Relaxed structures from a DFT study of a Ge dangling bond (backed by three Si) near the interface of SiO2 on relaxed Si0.75Ge0.25(001)

They can include metastable forms and reference structures, such as a clean host or a free molecule. Learned potentials proposed many of the starting structures, and made any amorphous part.

A reaction's end (Ge24H5O72Si112, net moment 1 μB), relaxed in r2SCAN under constraints:
213
Lattice="10.9898 0 0 0 10.9898 0 0.0872 0.6446 30.3031" pbc="T T T"
H 2.735 8.346 0.041
O 10.642 5.248 0.14
O 10.918 0.375 0.306
O 5.288 9.129 0.437
O 3.511 10.958 0.385
Ge 6.607 1.212 0.549
Ge 1.73 7.321 0.549
Si 4.693 4.708 0.708
Si 6.571 6.269 0.725
Si 0.957 1.54 0.833
Si 9.867 10.197 0.785
Si 9.507 4.367 0.898
Si 5.772 8.234 1.73
Si 2.739 0.406 1.802
Si 5.595 2.912 1.943
Si 2.878 5.701 1.893
Si 0.112 8.501 1.926
Si 8.206 0.21 2.053
Si 10.825 2.969 2.195
Si 8.207 5.667 2.263
Si 4.213 7.104 3.24
Si 1.541 9.83 3.238
Si 4.15 1.613 3.271
Si 1.448 4.338 3.271
Si 9.69 7.153 3.324
Si 6.944 9.67 3.278
Si 9.529 1.552 3.488
Si 6.931 4.161 3.473
Ge 5.506 0.119 4.608
Si 2.861 8.46 4.644
Ge 0.07 0.142 4.672
Si 2.803 2.971 4.664
Ge 0.056 5.7 4.673
Ge 5.506 5.651 4.688
Si 8.34 8.455 4.728
Si 8.277 2.91 4.889
Ge 6.872 1.49 6.139
Ge 1.442 1.584 6.074
Si 4.132 4.299 6.104
Si 9.686 4.321 6.127
Ge 6.949 7.047 6.083
Ge 1.463 7.099 6.068
Si 4.164 9.789 6.081
Si 9.684 9.79 6.119
Si 5.542 8.44 7.444
Si 2.815 0.173 7.454
Si 0.057 2.947 7.471
Si 5.502 2.926 7.473
Si 2.796 5.68 7.465
Si 8.313 5.67 7.485
Si 0.056 8.435 7.481
Si 8.316 11.143 7.488
Si 4.145 1.564 8.83
Si 9.668 1.57 8.816
Si 1.438 4.296 8.818
Si 6.934 4.272 8.81
Si 4.166 7.071 8.798
Si 9.656 7.066 8.829
Si 1.452 9.791 8.825
Si 6.931 9.777 8.813
Si 8.32 2.933 10.184
Si 2.81 2.952 10.186
Ge 11.013 5.642 10.192
Ge 5.525 5.66 10.17
Si 2.825 8.43 10.191
Si 8.287 8.438 10.18
Ge 0.055 11.167 10.204
Ge 5.547 11.165 10.195
Ge 1.46 1.602 11.621
Ge 6.958 1.587 11.617
Si 4.154 4.293 11.58
Si 9.648 4.268 11.605
Ge 1.444 7.028 11.586
Ge 6.918 7.064 11.588
Si 4.178 9.781 11.585
Si 9.635 9.78 11.559
Si 8.286 5.651 12.941
Si 10.978 8.394 12.892
Si 0.05 2.966 13.012
Si 5.556 3.006 12.96
Si 2.792 5.607 12.987
Si 5.51 8.419 12.981
Si 2.865 11.176 12.951
Si 8.337 11.152 12.973
Si 1.384 9.78 14.142
Si 4.261 1.595 14.299
Si 9.665 1.591 14.334
Si 4.089 7.043 14.313
Si 9.661 6.98 14.286
Si 6.976 9.74 14.291
Si 1.447 4.269 14.434
Si 6.882 4.404 14.361
Si 8.292 3.017 15.632
Si 2.651 8.416 15.565
Ge 0.084 11.137 15.637
Si 2.832 2.824 15.748
Si 8.345 8.372 15.65
Ge 5.684 11.17 15.661
Ge 0.068 5.722 15.813
Ge 5.474 5.809 15.795
Ge 3.755 10.142 16.708
Si 2.017 0.817 16.847
Si 10.124 9.337 16.851
Si 7.116 1.579 17.008
Si 0.885 7.698 16.971
Si 4.207 4.233 17.081
Si 6.895 7.249 17.146
Ge 9.751 4.137 17.181
H 10.758 3.073 17.635
O 8.362 0.961 17.915
O 7.53 6.119 18.124
O 3.275 5.068 18.193
O 6.32 8.396 18.188
H 3.944 9.738 18.159
Si 5.472 2.622 18.274
O 9.732 9.759 18.404
O 1.846 0.671 18.512
O 1.116 7.593 18.622
O 4.346 1.496 18.69
Si 8.735 5.415 18.935
Si 8.841 10.933 19.073
O 0.865 5.106 19.316
Si 2.903 1.504 19.421
O 2.236 2.955 19.391
Si 2.36 4.531 19.42
O 9.756 6.582 19.445
O 6.089 3.139 19.682
Si 0.368 6.606 19.666
Si 6.462 9.062 19.66
O 7.481 10.309 19.69
O 9.722 0.709 20.212
O 5.009 9.588 20.184
O 8.077 4.733 20.26
Si 6.622 4.212 20.746
O 5.536 5.406 20.838
O 6.994 7.989 20.768
O 3.144 1.062 20.945
O 2.966 4.916 20.858
O 3.791 7.381 20.879
O 0.761 6.92 21.195
Si 4.111 5.889 21.409
Si 4.193 8.859 21.39
Si 10.266 11.302 21.691
O 2.871 9.651 21.847
O 9.95 9.727 21.852
O 0.861 0.483 21.96
Si 2.445 11.197 22.118
O 6.766 3.455 22.156
Si 6.739 8.027 22.375
O 5.264 8.679 22.618
O 9.457 1.14 22.813
Si 0.438 6.642 22.751
O 6.862 6.531 22.949
O 4.049 5.85 23.019
O 10.932 5.147 23.133
O 10.117 7.489 23.124
O 7.834 8.918 23.144
Si 9.443 8.93 23.152
O 2.994 0.596 23.584
O 1.753 6.988 23.638
Si 6.354 3.093 23.67
O 4.999 2.235 23.752
Si 9.07 1.835 24.219
Si 3.105 6.326 24.248
O 7.503 2.157 24.279
O 9.922 3.176 24.378
Si 10.046 4.765 24.441
Si 7.048 5.87 24.415
O 6.209 4.485 24.494
O 9.918 9.572 24.521
Si 3.939 1.391 24.631
O 8.605 5.49 24.556
O 2.787 5.032 25.145
O 3.898 7.404 25.154
O 3.019 2.442 25.435
O 9.374 0.911 25.5
O 6.498 6.943 25.509
O 4.663 11.427 25.735
O 10.843 5.176 25.78
Si 10.077 10.493 25.798
O 0.677 10.675 26.019
Si 3.157 3.861 26.178
Si 5.131 7.518 26.206
O 5.231 9.058 26.697
O 4.609 4.048 26.862
Si 4.5 10.467 27.046
O 9.416 9.801 27.106
H 7.291 1.914 27.304
O 2.917 10.254 27.303
O 2.161 3.89 27.424
Si 10.579 5.126 27.365
Si 1.441 10.859 27.43
O 4.862 6.593 27.507
O 9.084 5.653 27.711
O 1.372 1.424 27.805
O 10.716 3.606 27.959
Si 5.141 5.069 27.995
O 0.672 6.144 28.034
O 6.712 4.713 28.12
Si 1.183 2.946 28.267
O 5.072 11.094 28.446
O 0.626 10.004 28.537
Si 10.058 9.522 28.562
Si 7.954 5.437 28.842
O 10.089 7.977 28.986
O 4.439 4.908 29.447
Si 0.318 6.969 29.388
O 7.382 6.818 29.515
H 7.41 2.39 29.619
O 9.24 10.329 29.695
O 1.554 3.03 29.83
O 8.567 4.485 30.02
Si 5.072 11.228 30.086

A reaction's end (Ge24H5O72Si112, net moment 1 μB), relaxed in r2SCAN:
213
Lattice="10.9898 0 0 0 10.9898 0 0.0872 0.6446 30.3031" pbc="T T T"
H 2.71 8.33 0.025
O 10.583 5.245 0.131
O 10.924 0.374 0.303
O 5.323 9.144 0.414
O 3.523 10.964 0.383
Ge 1.703 7.311 0.546
Ge 6.6 1.256 0.596
Si 4.673 4.717 0.716
Si 6.563 6.261 0.728
Si 0.962 1.538 0.837
Si 9.865 10.203 0.78
Si 9.48 4.34 0.907
Si 5.78 8.245 1.716
Si 2.745 0.405 1.801
Si 2.864 5.71 1.899
Si 0.101 8.504 1.928
Si 8.212 0.233 2.05
Si 5.576 2.934 1.973
Si 10.829 2.968 2.2
Si 8.195 5.657 2.271
Si 4.211 7.117 3.233
Si 1.538 9.83 3.237
Si 4.141 1.61 3.281
Si 1.443 4.342 3.279
Si 9.681 7.15 3.324
Si 6.942 9.683 3.269
Si 9.531 1.557 3.497
Si 6.918 4.169 3.496
Ge 5.506 0.122 4.61
Si 2.859 8.465 4.645
Ge 0.069 0.142 4.676
Si 2.792 2.972 4.673
Ge 0.048 5.704 4.678
Ge 5.494 5.665 4.697
Si 8.333 8.459 4.724
Si 8.273 2.912 4.897
Ge 6.868 1.492 6.146
Ge 1.433 1.586 6.084
Si 4.124 4.303 6.109
Si 9.68 4.325 6.134
Ge 1.46 7.103 6.069
Ge 6.942 7.056 6.088
Si 4.16 9.794 6.083
Si 9.679 9.79 6.119
Si 5.536 8.447 7.45
Si 2.812 0.177 7.458
Si 5.497 2.931 7.477
Si 0.048 2.951 7.479
Si 2.789 5.683 7.47
Si 8.307 5.675 7.489
Si 0.052 8.438 7.483
Si 8.313 11.143 7.492
Si 4.141 1.569 8.835
Si 9.662 1.571 8.822
Si 1.432 4.299 8.823
Si 6.929 4.276 8.814
Si 4.16 7.074 8.802
Si 9.652 7.07 8.832
Si 1.448 9.794 8.827
Si 6.927 9.781 8.819
Si 8.315 2.936 10.188
Si 2.806 2.955 10.19
Ge 11.008 5.646 10.197
Ge 5.52 5.664 10.174
Si 2.82 8.433 10.195
Si 8.283 8.441 10.184
Ge 0.051 11.17 10.208
Ge 5.543 11.17 10.2
Ge 1.456 1.605 11.624
Ge 6.953 1.591 11.622
Si 4.15 4.297 11.585
Si 9.643 4.27 11.609
Ge 1.439 7.031 11.59
Ge 6.914 7.067 11.591
Si 4.174 9.785 11.588
Si 9.631 9.783 11.563
Si 8.281 5.654 12.944
Si 10.974 8.397 12.897
Si 0.046 2.969 13.016
Si 5.552 3.01 12.966
Si 2.788 5.611 12.991
Si 5.506 8.422 12.984
Si 2.861 11.179 12.955
Si 8.333 11.156 12.977
Si 1.381 9.783 14.145
Si 4.256 1.598 14.303
Si 9.661 1.594 14.339
Si 4.086 7.046 14.318
Si 9.657 6.982 14.289
Si 6.971 9.742 14.294
Si 1.444 4.272 14.438
Si 6.879 4.408 14.366
Si 8.289 3.021 15.636
Si 2.648 8.42 15.569
Ge 0.081 11.14 15.641
Si 8.34 8.374 15.652
Ge 5.679 11.173 15.664
Si 2.829 2.827 15.754
Ge 0.065 5.725 15.817
Ge 5.471 5.813 15.801
Ge 3.752 10.145 16.713
Si 2.013 0.821 16.851
Si 10.121 9.337 16.85
Si 7.113 1.58 17.009
Si 0.883 7.7 16.973
Si 4.205 4.235 17.087
Ge 9.749 4.139 17.186
Si 6.894 7.252 17.152
H 10.756 3.075 17.638
O 8.36 0.959 17.91
O 7.532 6.123 18.13
O 3.277 5.071 18.202
O 6.32 8.398 18.196
H 3.942 9.742 18.164
Si 5.471 2.623 18.279
O 9.726 9.755 18.404
O 1.843 0.676 18.516
O 1.113 7.597 18.624
O 4.344 1.498 18.695
Si 8.735 5.417 18.942
Si 8.839 10.933 19.07
O 0.867 5.11 19.323
Si 2.901 1.506 19.425
O 2.237 2.959 19.399
Si 2.361 4.534 19.428
O 9.757 6.583 19.454
O 6.089 3.139 19.687
Si 0.369 6.611 19.672
Si 6.462 9.066 19.667
O 7.479 10.315 19.693
O 9.727 0.709 20.203
O 5.009 9.591 20.19
O 8.078 4.733 20.265
Si 6.623 4.21 20.752
O 5.538 5.404 20.848
O 6.997 7.996 20.778
O 3.14 1.062 20.948
O 2.967 4.919 20.867
O 3.797 7.382 20.889
O 0.767 6.928 21.199
Si 4.114 5.89 21.419
Si 4.196 8.862 21.398
Si 10.264 11.297 21.682
O 9.945 9.723 21.84
O 2.871 9.652 21.853
O 0.857 0.478 21.962
Si 2.442 11.197 22.12
O 6.77 3.452 22.161
Si 6.741 8.033 22.384
O 5.267 8.688 22.626
O 9.445 1.131 22.8
Si 0.449 6.653 22.756
O 4.052 5.851 23.029
O 6.857 6.535 22.955
O 10.95 5.158 23.144
O 10.123 7.493 23.126
O 7.839 8.919 23.156
Si 9.448 8.934 23.15
O 2.99 0.601 23.586
O 1.763 7.007 23.642
Si 6.357 3.089 23.675
O 4.997 2.239 23.757
Si 9.069 1.834 24.204
O 7.5 2.142 24.281
O 9.91 3.181 24.339
Si 3.108 6.333 24.256
Si 10.048 4.767 24.438
Si 7.054 5.871 24.419
O 6.223 4.481 24.5
O 9.939 9.585 24.509
Si 3.935 1.395 24.633
O 8.614 5.503 24.553
O 2.772 5.039 25.148
O 3.906 7.402 25.169
O 3.014 2.447 25.433
O 9.402 0.923 25.487
O 6.505 6.941 25.517
O 4.655 11.428 25.737
O 10.833 5.144 25.793
Si 10.098 10.503 25.789
O 0.696 10.678 26.021
Si 3.145 3.866 26.178
Si 5.142 7.519 26.218
O 5.246 9.062 26.702
O 4.596 4.062 26.862
Si 4.508 10.468 27.049
O 9.423 9.82 27.096
H 7.758 1.627 27.35
O 2.928 10.234 27.314
O 2.151 3.888 27.425
Si 10.567 5.09 27.377
Si 1.455 10.848 27.437
O 4.878 6.598 27.523
H 7.334 2.136 27.685
O 9.068 5.599 27.729
O 1.404 1.411 27.821
O 10.715 3.571 27.969
Si 5.127 5.068 28.008
O 0.651 6.119 28.043
O 6.688 4.675 28.145
Si 1.191 2.933 28.275
O 5.078 11.112 28.441
O 0.629 9.995 28.537
Si 10.057 9.525 28.553
Si 7.94 5.385 28.862
O 10.074 7.975 28.958
Si 0.286 6.957 29.385
O 4.415 4.914 29.456
O 7.387 6.777 29.527
O 9.243 10.33 29.69
O 1.562 3.032 29.838
O 8.539 4.42 30.042
Si 5.086 11.247 30.079

A reaction's end (Ge24H5O72Si112, net moment 1 μB), relaxed in r2SCAN:
213
Lattice="10.9898 0 0 0 10.9898 0 0.0872 0.6446 30.3031" pbc="T T T"
H 2.712 8.328 0.027
O 10.585 5.242 0.132
O 10.926 0.372 0.304
O 5.324 9.143 0.416
O 3.525 10.963 0.384
Ge 1.705 7.309 0.547
Ge 6.602 1.254 0.596
Si 4.675 4.715 0.717
Si 6.564 6.259 0.73
Si 0.963 1.536 0.838
Si 9.866 10.201 0.781
Si 9.482 4.338 0.908
Si 5.781 8.243 1.718
Si 2.746 0.403 1.802
Si 2.865 5.708 1.9
Si 0.102 8.502 1.929
Si 5.578 2.932 1.974
Si 8.213 0.231 2.051
Si 10.831 2.966 2.201
Si 8.196 5.656 2.272
Si 4.213 7.115 3.234
Si 1.54 9.828 3.238
Si 4.142 1.608 3.282
Si 1.444 4.34 3.28
Si 9.682 7.148 3.325
Si 6.943 9.681 3.27
Si 9.533 1.555 3.498
Si 6.919 4.167 3.497
Ge 5.507 0.12 4.612
Si 2.86 8.463 4.646
Ge 0.071 0.14 4.677
Si 2.793 2.97 4.674
Ge 0.05 5.702 4.679
Ge 5.495 5.663 4.698
Si 8.334 8.457 4.725
Si 8.274 2.91 4.898
Ge 6.87 1.49 6.147
Ge 1.435 1.584 6.085
Si 4.125 4.301 6.109
Si 9.681 4.323 6.135
Ge 1.461 7.101 6.07
Ge 6.944 7.054 6.089
Si 4.162 9.792 6.084
Si 9.681 9.788 6.12
Si 2.813 0.175 7.459
Si 0.05 2.949 7.48
Si 5.499 2.929 7.478
Si 2.791 5.681 7.471
Si 8.308 5.673 7.49
Si 0.053 8.436 7.484
Si 5.538 8.444 7.451
Si 8.314 11.141 7.493
Si 4.143 1.566 8.836
Si 9.663 1.569 8.823
Si 1.434 4.297 8.824
Si 6.93 4.274 8.815
Si 4.162 7.072 8.803
Si 9.654 7.067 8.834
Si 1.449 9.792 8.828
Si 6.929 9.779 8.82
Si 8.316 2.934 10.189
Si 2.807 2.953 10.191
Ge 11.009 5.643 10.198
Ge 5.522 5.661 10.175
Si 2.821 8.431 10.196
Si 8.284 8.439 10.185
Ge 0.052 11.168 10.209
Ge 5.545 11.168 10.201
Ge 1.457 1.603 11.625
Ge 6.955 1.589 11.623
Si 4.151 4.294 11.586
Si 9.645 4.267 11.61
Ge 1.441 7.029 11.591
Ge 6.915 7.064 11.592
Si 4.175 9.783 11.589
Si 9.633 9.781 11.564
Si 8.283 5.652 12.945
Si 10.976 8.395 12.898
Si 0.048 2.967 13.016
Si 5.553 3.008 12.967
Si 2.79 5.609 12.992
Si 5.508 8.42 12.985
Si 2.863 11.177 12.956
Si 8.335 11.154 12.978
Si 1.382 9.781 14.146
Si 4.258 1.596 14.304
Si 9.663 1.592 14.339
Si 4.088 7.044 14.319
Si 9.658 6.98 14.29
Si 6.973 9.74 14.295
Si 1.446 4.27 14.439
Si 6.88 4.405 14.367
Si 8.291 3.019 15.637
Si 2.65 8.417 15.57
Ge 0.082 11.137 15.642
Si 8.342 8.372 15.653
Ge 5.681 11.171 15.665
Si 2.83 2.825 15.754
Ge 0.066 5.722 15.818
Ge 5.473 5.811 15.802
Ge 3.753 10.143 16.714
Si 2.015 0.818 16.851
Si 10.123 9.335 16.851
Si 7.114 1.578 17.01
Si 0.884 7.698 16.974
Si 4.207 4.233 17.088
Ge 9.75 4.137 17.187
Si 6.895 7.25 17.153
H 10.758 3.073 17.639
O 8.361 0.956 17.912
O 7.534 6.121 18.131
O 3.279 5.069 18.202
O 6.322 8.396 18.196
H 3.944 9.739 18.165
Si 5.472 2.621 18.28
O 9.727 9.753 18.405
O 1.845 0.673 18.517
O 1.115 7.595 18.625
O 4.346 1.495 18.695
Si 8.737 5.415 18.942
Si 8.841 10.931 19.071
O 0.869 5.108 19.323
Si 2.902 1.504 19.426
O 2.238 2.956 19.399
Si 2.363 4.532 19.429
O 9.759 6.581 19.455
O 6.09 3.137 19.688
Si 0.371 6.608 19.672
Si 6.463 9.063 19.668
O 7.48 10.312 19.694
O 9.728 0.707 20.204
O 5.01 9.588 20.191
O 8.079 4.731 20.265
Si 6.624 4.208 20.753
O 5.539 5.402 20.849
O 6.998 7.993 20.778
O 3.142 1.06 20.949
O 2.969 4.917 20.868
O 3.798 7.38 20.889
O 0.769 6.924 21.2
Si 4.115 5.888 21.42
Si 4.197 8.86 21.398
Si 10.266 11.296 21.683
O 9.947 9.722 21.843
O 2.872 9.65 21.853
O 0.859 0.477 21.963
Si 2.443 11.195 22.121
O 6.771 3.45 22.161
Si 6.742 8.03 22.384
O 5.268 8.685 22.627
O 9.447 1.13 22.801
Si 0.449 6.65 22.757
O 4.053 5.85 23.03
O 6.859 6.533 22.956
O 10.951 5.155 23.145
O 10.122 7.49 23.125
O 7.84 8.918 23.156
Si 9.449 8.931 23.151
O 2.992 0.598 23.587
O 1.763 7.004 23.643
Si 6.359 3.087 23.676
O 4.999 2.236 23.757
Si 9.071 1.832 24.206
O 7.503 2.142 24.282
O 9.914 3.178 24.344
Si 3.108 6.331 24.257
Si 10.049 4.764 24.439
Si 7.054 5.869 24.42
O 6.222 4.479 24.5
O 9.94 9.58 24.512
Si 3.937 1.392 24.633
O 8.614 5.499 24.554
O 2.774 5.038 25.149
O 3.906 7.4 25.17
O 3.017 2.446 25.434
O 9.403 0.919 25.488
O 6.506 6.938 25.518
O 4.656 11.425 25.738
O 10.834 5.145 25.794
Si 10.099 10.498 25.791
O 0.697 10.674 26.022
Si 3.147 3.864 26.179
Si 5.143 7.517 26.218
O 5.247 9.06 26.703
O 4.597 4.059 26.864
O 9.424 9.817 27.098
Si 4.509 10.467 27.05
O 2.929 10.234 27.316
H 7.735 1.629 27.355
O 2.152 3.886 27.425
Si 10.569 5.09 27.378
Si 1.456 10.846 27.438
O 4.878 6.596 27.524
H 7.314 2.174 27.634
O 9.069 5.599 27.73
O 1.402 1.41 27.82
O 10.716 3.571 27.97
Si 5.128 5.066 28.009
O 0.653 6.119 28.044
O 6.689 4.675 28.145
Si 1.192 2.931 28.276
O 5.08 11.11 28.442
O 0.631 9.993 28.538
Si 10.059 9.523 28.555
Si 7.941 5.384 28.863
O 10.076 7.973 28.962
Si 0.288 6.955 29.387
O 4.417 4.912 29.457
O 7.387 6.776 29.528
O 9.244 10.329 29.691
O 1.563 3.029 29.838
O 8.54 4.419 30.042
Si 5.088 11.245 30.08

A reaction's end (Ge24H5O72Si112, net moment 1 μB), relaxed in r2SCAN:
213
Lattice="10.9898 0 0 0 10.9898 0 0.0872 0.6446 30.3031" pbc="T T T"
H 2.712 8.327 0.037
O 10.585 5.242 0.143
O 10.926 0.372 0.315
O 5.325 9.142 0.426
O 3.525 10.961 0.395
Ge 6.602 1.253 0.608
Ge 1.705 7.308 0.558
Si 4.676 4.714 0.728
Si 6.565 6.258 0.74
Si 0.964 1.535 0.849
Si 9.867 10.2 0.792
Si 9.482 4.337 0.919
Si 5.782 8.242 1.728
Si 2.747 0.402 1.813
Si 2.866 5.708 1.911
Si 0.103 8.501 1.94
Si 5.578 2.931 1.985
Si 8.214 0.23 2.062
Si 10.831 2.965 2.212
Si 8.197 5.655 2.283
Si 4.213 7.114 3.245
Si 1.54 9.827 3.249
Si 4.143 1.607 3.293
Si 1.445 4.339 3.291
Si 9.683 7.147 3.336
Si 6.944 9.68 3.281
Si 9.533 1.554 3.509
Si 6.92 4.167 3.508
Ge 5.508 0.119 4.622
Ge 0.071 0.139 4.688
Si 2.794 2.969 4.685
Ge 0.051 5.701 4.69
Ge 5.496 5.662 4.709
Si 2.861 8.463 4.657
Si 8.335 8.456 4.736
Si 8.275 2.909 4.909
Ge 1.436 1.583 6.096
Si 4.126 4.3 6.12
Si 9.682 4.322 6.146
Ge 1.462 7.1 6.081
Ge 6.944 7.053 6.1
Si 4.163 9.791 6.095
Si 9.681 9.787 6.131
Ge 6.87 1.489 6.158
Si 2.814 0.174 7.47
Si 0.051 2.948 7.491
Si 5.499 2.928 7.488
Si 2.792 5.68 7.482
Si 8.309 5.672 7.501
Si 0.054 8.435 7.495
Si 5.538 8.444 7.462
Si 8.315 11.14 7.503
Si 4.144 1.566 8.846
Si 9.664 1.569 8.834
Si 1.434 4.296 8.835
Si 6.931 4.273 8.825
Si 4.162 7.071 8.814
Si 9.654 7.067 8.844
Si 1.45 9.791 8.839
Si 6.929 9.778 8.831
Si 8.317 2.933 10.2
Si 2.808 2.952 10.202
Ge 11.01 5.643 10.209
Ge 5.523 5.661 10.186
Si 2.822 8.43 10.207
Si 8.285 8.438 10.196
Ge 0.053 11.167 10.22
Ge 5.545 11.167 10.212
Ge 1.458 1.602 11.636
Ge 6.955 1.588 11.634
Si 4.152 4.294 11.596
Si 9.646 4.267 11.621
Ge 1.442 7.028 11.602
Ge 6.916 7.064 11.603
Si 4.176 9.782 11.6
Si 9.633 9.78 11.575
Si 10.977 8.394 12.908
Si 0.049 2.966 13.027
Si 5.554 3.007 12.978
Si 2.791 5.608 13.003
Si 8.284 5.651 12.956
Si 5.509 8.419 12.996
Si 2.863 11.176 12.966
Si 8.336 11.153 12.989
Si 1.383 9.78 14.157
Si 4.259 1.595 14.315
Si 4.089 7.044 14.329
Si 9.659 6.979 14.301
Si 6.974 9.739 14.306
Si 9.664 1.591 14.35
Si 6.881 4.405 14.377
Si 1.447 4.269 14.45
Si 8.292 3.018 15.648
Si 2.651 8.417 15.581
Si 8.343 8.371 15.664
Ge 0.083 11.137 15.653
Ge 5.682 11.17 15.675
Si 2.831 2.825 15.765
Ge 0.067 5.722 15.828
Ge 5.474 5.81 15.813
Ge 3.754 10.142 16.724
Si 2.016 0.818 16.862
Si 10.124 9.334 16.862
Si 7.115 1.578 17.02
Si 0.886 7.697 16.985
Si 4.208 4.233 17.099
Ge 9.751 4.137 17.198
Si 6.897 7.249 17.164
H 10.759 3.072 17.65
O 8.362 0.956 17.922
O 7.535 6.12 18.142
O 3.28 5.069 18.214
O 6.323 8.395 18.207
H 3.945 9.739 18.175
Si 5.473 2.62 18.291
O 9.728 9.752 18.416
O 1.845 0.673 18.528
O 1.116 7.594 18.636
O 4.347 1.495 18.706
Si 8.738 5.414 18.954
Si 8.842 10.93 19.082
O 0.87 5.107 19.335
Si 2.903 1.504 19.437
O 2.239 2.956 19.411
Si 2.364 4.532 19.441
O 9.76 6.581 19.466
O 6.092 3.136 19.699
Si 0.372 6.608 19.683
Si 6.465 9.063 19.679
O 7.481 10.312 19.705
O 9.73 0.707 20.215
O 5.011 9.588 20.202
O 8.08 4.73 20.276
Si 6.626 4.207 20.764
O 6.999 7.993 20.789
O 2.97 4.917 20.879
O 5.54 5.401 20.86
O 3.8 7.38 20.901
O 3.143 1.059 20.959
O 0.77 6.925 21.211
Si 4.117 5.887 21.431
Si 4.198 8.859 21.41
Si 10.267 11.295 21.694
O 2.874 9.649 21.864
O 9.948 9.72 21.852
O 0.86 0.476 21.974
Si 2.444 11.195 22.132
O 6.773 3.449 22.173
Si 6.744 8.03 22.396
O 5.27 8.685 22.638
O 9.448 1.129 22.812
Si 0.452 6.651 22.768
O 4.055 5.849 23.041
O 6.86 6.533 22.967
O 10.126 7.491 23.138
O 10.953 5.156 23.156
O 7.841 8.917 23.167
Si 9.451 8.932 23.162
O 2.993 0.598 23.598
Si 6.36 3.086 23.687
O 1.766 7.005 23.654
O 5 2.236 23.769
Si 9.072 1.832 24.216
O 7.503 2.14 24.294
Si 3.111 6.33 24.268
O 9.914 3.179 24.35
Si 10.051 4.764 24.45
Si 7.056 5.869 24.431
O 6.225 4.479 24.512
O 9.941 9.584 24.521
Si 3.938 1.392 24.644
O 8.616 5.5 24.564
O 2.774 5.037 25.159
O 3.909 7.399 25.181
O 3.017 2.445 25.445
O 9.405 0.921 25.499
O 6.508 6.938 25.529
O 4.657 11.425 25.749
O 10.835 5.142 25.805
Si 10.101 10.5 25.801
O 0.699 10.675 26.033
Si 3.148 3.864 26.19
Si 5.145 7.517 26.23
O 5.249 9.059 26.714
O 4.598 4.059 26.874
O 9.426 9.818 27.108
Si 4.51 10.466 27.061
O 2.931 10.231 27.326
H 7.778 1.623 27.38
O 2.154 3.885 27.436
Si 10.57 5.088 27.389
Si 1.458 10.845 27.449
O 4.881 6.595 27.535
H 7.358 2.13 27.723
O 9.07 5.596 27.74
O 1.406 1.409 27.833
O 10.718 3.569 27.98
Si 5.13 5.065 28.02
O 0.654 6.116 28.055
O 6.69 4.672 28.157
Si 1.194 2.93 28.287
O 0.632 9.992 28.549
O 5.081 11.109 28.453
Si 10.06 9.522 28.565
Si 7.942 5.382 28.874
O 10.077 7.972 28.97
Si 0.288 6.954 29.397
O 4.417 4.911 29.467
O 7.389 6.774 29.539
O 9.246 10.327 29.702
O 1.565 3.029 29.849
O 8.541 4.417 30.054
Si 5.089 11.244 30.091
